Relaxed surfaces of N2O2F2Y6Se6Mg3 (P-1)

Miller indices refer to the conventional cell with roughly a = 6.7 Å, b = 6.7 Å, c = 10.2 Å, alpha = 96.3°, beta = 96.3°, gamma = 120.0°. A slab's termination, or an adsorbate's site, needn't be the most stable one. Unless it was free, the lattice is the bulk crystal's, which may come from another functional.

A (1-22) slab with H added as an adsorbate (6 F, 1 H, 9 Mg, 6 N, 6 O, 18 Se and 18 Y atoms, net moment 1 μB), relaxed in RPBE with the first 39 atoms held:
64
Lattice="11.7647 0 0 2.0305 11.6589 0 0 0 23.3251" pbc="T T F"
F 8.288 6.679 6.594
N 7.556 2.61 6.816
O 8.966 10.534 6.861
Se 4.86 7.145 6.965
Y 6.19 0.994 7.119
Se 4.129 3.26 7.123
Se 5.501 11.038 7.069
Se 12.766 7.834 7.212
Se 11.361 0.037 7.381
Se 12.128 3.951 7.405
Y 6.92 4.652 7.353
Y 7.565 8.819 7.374
Mg 3.285 9.401 7.438
Mg 1.984 1.65 7.479
Mg 2.625 5.555 7.457
Y 9.493 2.549 7.796
Y 10.855 9.997 7.81
Y 10.245 6.197 7.938
N 8.857 4.59 8.509
O 9.559 8.331 8.463
F 8.129 0.504 8.717
F 5.513 1.073 9.379
N 6.877 8.729 9.482
O 6.173 4.969 9.561
Y 5.412 7.095 9.813
Se 2.11 1.57 10.113
Se 2.787 5.526 10.141
Mg 13.689 11.654 10.088
Y 4.794 3.243 10.181
Se 3.446 9.374 10.156
Y 6.185 10.79 10.151
Mg 12.374 3.867 10.413
Y 8.188 4.491 10.644
Se 10.195 2.208 10.684
Se 10.872 6.164 10.712
Mg 13.088 7.739 10.737
Y 8.828 8.603 10.674
Se 11.567 10.019 10.669
Y 7.571 0.639 11.012
O 6.821 2.718 11.223
N 8.129 10.665 11.349
F 7.542 6.742 11.403
F 4.844 7.174 12.163
O 5.431 11.037 12.343
N 4.154 3.133 12.374
Y 2.755 1.506 12.919
Y 3.457 5.154 13
Y 4.146 9.382 13.01
Mg 11.003 6.111 13.345
Mg 10.355 2.167 13.36
Y 6.155 3.156 13.393
Se 0.866 3.789 13.398
Se 1.614 7.691 13.444
Mg 11.709 9.999 13.382
Y 7.428 10.564 13.452
Y 6.788 6.723 13.625
Se 2.23 11.553 13.637
Se 8.861 4.494 13.734
Se 9.498 8.354 13.781
Se 8.08 0.634 13.868
O 6.052 8.824 13.922
F 4.563 0.927 14.29
N 5.305 5.171 14.375
H 5.114 5.137 15.391

A (1-22) slab (6 F, 9 Mg, 6 N, 6 O, 18 Se and 18 Y atoms), relaxed in RPBE with the first 39 atoms held:
63
Lattice="11.7647 0 0 2.0305 11.6589 0 0 0 23.3251" pbc="T T F"
F 8.288 6.679 6.594
N 7.556 2.61 6.816
O 8.966 10.534 6.861
Se 4.86 7.145 6.965
Y 6.19 0.994 7.119
Se 4.129 3.26 7.123
Se 5.501 11.038 7.069
Se 12.766 7.834 7.212
Se 11.361 0.037 7.381
Se 12.128 3.951 7.405
Y 6.92 4.652 7.353
Y 7.565 8.819 7.374
Mg 3.285 9.401 7.438
Mg 1.984 1.65 7.479
Mg 2.625 5.555 7.457
Y 9.493 2.549 7.796
Y 10.855 9.997 7.81
Y 10.245 6.197 7.938
N 8.857 4.59 8.509
O 9.559 8.331 8.463
F 8.129 0.504 8.717
F 5.513 1.073 9.379
N 6.877 8.729 9.482
O 6.173 4.969 9.561
Y 5.412 7.095 9.813
Se 2.11 1.57 10.113
Se 2.787 5.526 10.141
Mg 13.689 11.654 10.088
Y 4.794 3.243 10.181
Se 3.446 9.374 10.156
Y 6.185 10.79 10.151
Mg 12.374 3.867 10.413
Y 8.188 4.491 10.644
Se 10.195 2.208 10.684
Se 10.872 6.164 10.712
Mg 13.088 7.739 10.737
Y 8.828 8.603 10.674
Se 11.567 10.019 10.669
Y 7.571 0.639 11.012
O 6.809 2.764 11.265
N 8.135 10.665 11.344
F 7.471 6.662 11.445
F 4.855 7.235 12.105
N 4.124 3.143 12.318
O 5.454 11.061 12.364
Y 2.735 1.535 12.887
Y 3.486 5.182 13.029
Y 4.16 9.394 13.015
Mg 10.999 6.088 13.347
Mg 10.354 2.179 13.368
Se 0.852 3.782 13.419
Se 1.623 7.697 13.444
Mg 11.725 9.992 13.386
Y 6.062 3.082 13.472
Y 7.448 10.574 13.451
Se 2.247 11.559 13.608
Se 8.852 4.477 13.701
Y 6.79 6.74 13.707
Se 9.512 8.356 13.757
Se 8.122 0.589 13.861
N 5.424 5.127 14.008
O 6.047 8.859 13.968
F 4.695 1.055 14.232

A (111) slab with H added as an adsorbate (6 F, 1 H, 9 Mg, 6 N, 6 O, 18 Se and 18 Y atoms, net moment 1 μB), relaxed in RPBE with the first 39 atoms held:
64
Lattice="11.8601 0 0 -5.9239 11.6062 0 0 0 23.1889" pbc="T T F"
F 8.096 7.1 6.582
O 3.874 6.979 6.698
N -0.023 7.042 6.774
Se 7.894 3.608 6.939
Se 3.919 3.464 6.97
Se 0.008 3.548 7.067
Y -1.791 5.863 7.191
Y 1.909 6.072 7.192
Y 5.783 5.974 7.315
Se 5.913 11.284 7.307
Mg 1.984 1.625 7.429
Mg 5.933 1.641 7.401
Mg 9.85 1.704 7.415
Se -1.953 11.231 7.435
Se 2.004 11.262 7.362
Y 0.135 8.952 7.75
Y 3.997 8.879 7.8
Y -4.14 9.099 7.82
N 5.984 7.957 8.377
F -2.11 7.979 8.529
O 2.013 7.922 8.57
F 2.082 5.193 9.411
N 5.847 5.238 9.445
O -2.026 5.327 9.377
Y 4.089 3.991 9.904
Y 7.839 4.286 9.893
Se 1.914 1.806 10.065
Se 5.981 1.809 10.084
Se 9.833 1.823 10.07
Y -0.114 4.231 10.154
Mg 5.915 11.538 10.344
Mg -2.019 11.567 10.3
Mg 1.99 11.509 10.388
Y 6.009 7.238 10.535
Se -3.939 9.647 10.618
Se -0.087 9.66 10.605
Se 3.98 9.663 10.624
Y -1.944 7.183 10.796
Y 1.805 7.478 10.785
N 0.049 6.226 11.251
O 7.972 6.168 11.281
F 3.744 6.268 11.264
O 3.881 3.522 12.173
F 7.983 3.491 12.238
N -0.087 3.504 12.317
Y 10.035 2.374 12.88
Y 5.756 2.487 12.904
Y 1.891 2.59 12.901
Se 3.905 0.204 13.319
Se 7.836 0.244 13.255
Mg -3.964 9.758 13.268
Mg -0.045 9.819 13.28
Mg 3.897 9.849 13.257
Se -0.019 0.174 13.405
Y 0.094 5.497 13.371
Y 7.631 5.618 13.418
Y 3.978 5.398 13.468
Se 5.865 7.899 13.646
Se 1.971 8.01 13.729
Se -2.038 7.839 13.754
O 2.023 4.52 13.975
F -2.202 4.383 14.085
N 5.875 4.296 14.284
H 5.923 4.11 15.302

A (111) slab (6 F, 9 Mg, 6 N, 6 O, 18 Se and 18 Y atoms), relaxed in RPBE with the first 39 atoms held:
63
Lattice="11.8601 0 0 -5.9239 11.6062 0 0 0 23.1889" pbc="T T F"
F 8.096 7.1 6.582
O 3.874 6.979 6.698
N -0.023 7.042 6.774
Se 7.894 3.608 6.939
Se 3.919 3.464 6.97
Se 0.008 3.548 7.067
Y -1.791 5.863 7.191
Y 1.909 6.072 7.192
Y 5.783 5.974 7.315
Se 5.913 11.284 7.307
Mg 1.984 1.625 7.429
Mg 5.933 1.641 7.401
Mg 9.85 1.704 7.415
Se -1.953 11.231 7.435
Se 2.004 11.262 7.362
Y 0.135 8.952 7.75
Y 3.997 8.879 7.8
Y -4.14 9.099 7.82
N 5.984 7.957 8.377
F -2.11 7.979 8.529
O 2.013 7.922 8.57
F 2.082 5.193 9.411
N 5.847 5.238 9.445
O -2.026 5.327 9.377
Y 4.089 3.991 9.904
Y 7.839 4.286 9.893
Se 1.914 1.806 10.065
Se 5.981 1.809 10.084
Se 9.833 1.823 10.07
Y -0.114 4.231 10.154
Mg 5.915 11.538 10.344
Mg -2.019 11.567 10.3
Mg 1.99 11.509 10.388
Y 6.009 7.238 10.535
Se -3.939 9.647 10.618
Se -0.087 9.66 10.605
Se 3.98 9.663 10.624
Y -1.944 7.183 10.796
Y 1.805 7.478 10.785
N 0.048 6.232 11.244
O 7.92 6.142 11.313
F 3.814 6.277 11.279
O 3.881 3.548 12.119
F 8.006 3.49 12.159
N -0.091 3.514 12.314
Y 10.032 2.373 12.871
Y 5.759 2.519 12.939
Y 1.895 2.593 12.891
Se 3.891 0.207 13.327
Se 7.845 0.241 13.256
Mg -3.955 9.769 13.273
Mg -0.037 9.832 13.289
Mg 3.912 9.848 13.259
Se -0.018 0.187 13.384
Y 0.113 5.5 13.375
Y 3.986 5.399 13.497
Y 7.685 5.607 13.499
Se 5.888 7.924 13.621
Se -1.997 7.862 13.749
Se 1.977 8.007 13.718
N 5.918 4.43 13.914
O 2.021 4.493 13.992
F -2.208 4.37 14.112
